Relaxed structures: bilayer AuI

The layers stand free in vacuum.

One layer alone (2 Au and 2 I atoms), relaxed in r2SCAN+rVV10:
4
Lattice="4.2449 0 0 0 4.2449 0 0 0 25.92" pbc="T T F"
I 0 2.122 14.34
Au 1.062 1.061 16.5
Au 3.183 3.184 16.5
I 2.122 0 18.662
